Relaxed structures from a DFT study of the gas-phase ligand exchange TaBr5 + AlCl3 → TaBr4Cl + AlBrCl2

They can include metastable forms and fragments. Learned potentials proposed many of the starting structures.

A free molecule (5 Br and 1 Ta atoms, singlet), relaxed in ωB97X-D3(BJ):
6
pbc="F F F"
Ta 0 0 0
Br 0.436 2.342 0.609
Br -0.443 -2.342 -0.605
Br -2.1 0.088 1.187
Br 2.012 -0.676 1.148
Br 0.096 0.589 -2.339

A free molecule (4 Br, 1 Cl and 1 Ta atoms, singlet), relaxed in ωB97X-D3(BJ):
6
pbc="F F F"
Ta -0.004 -0.021 -0.003
Br 2.211 -0.503 0.828
Br -0.341 0.391 -2.358
Br -1.878 0.028 1.519
Br 0.37 2.38 0.37
Cl -0.359 -2.275 -0.355

The products' complex (1 Al, 5 Br, 3 Cl and 1 Ta atoms, singlet), relaxed in ωB97X-D3(BJ):
10
pbc="F F F"
Ta -0.935 1.095 -0.11
Br 0.292 1.234 -2.217
Br 2.689 -1.955 -1.517
Br -0.713 3.419 0.436
Br -3.111 1.063 -1.12
Br 1.511 0.635 0.962
Al 1.326 -1.615 0.22
Cl 1.387 -2.888 1.867
Cl -1.672 0.463 1.971
Cl -0.774 -1.451 -0.493

An intermediate (1 Al, 5 Br, 3 Cl and 1 Ta atoms, singlet), relaxed in ωB97X-D3(BJ):
10
pbc="F F F"
Ta 0.273 -1.216 0.718
Br -1.008 -3.223 0.981
Br -1.69 -0.196 -0.849
Br 2.21 -1.737 2.032
Br -0.873 0.021 2.487
Br 1.276 -1.856 -1.418
Al -0.389 1.781 -1.048
Cl -1.354 3.343 -0.066
Cl 1.321 1.083 0.187
Cl 0.235 1.998 -3.023

The reactants' complex (1 Al, 5 Br, 3 Cl and 1 Ta atoms, singlet), relaxed in ωB97X-D3(BJ):
10
pbc="F F F"
Ta -0.875 -1.364 -0.779
Br -1.186 -3.757 -0.939
Br 1.113 -1.39 -2.097
Br -0.66 1.241 -0.677
Br -2.945 -0.905 -1.901
Br -0.833 -1.375 1.599
Al 1.122 1.817 0.987
Cl 2.433 0.168 0.889
Cl 1.82 3.607 0.155
Cl 0.011 1.959 2.763
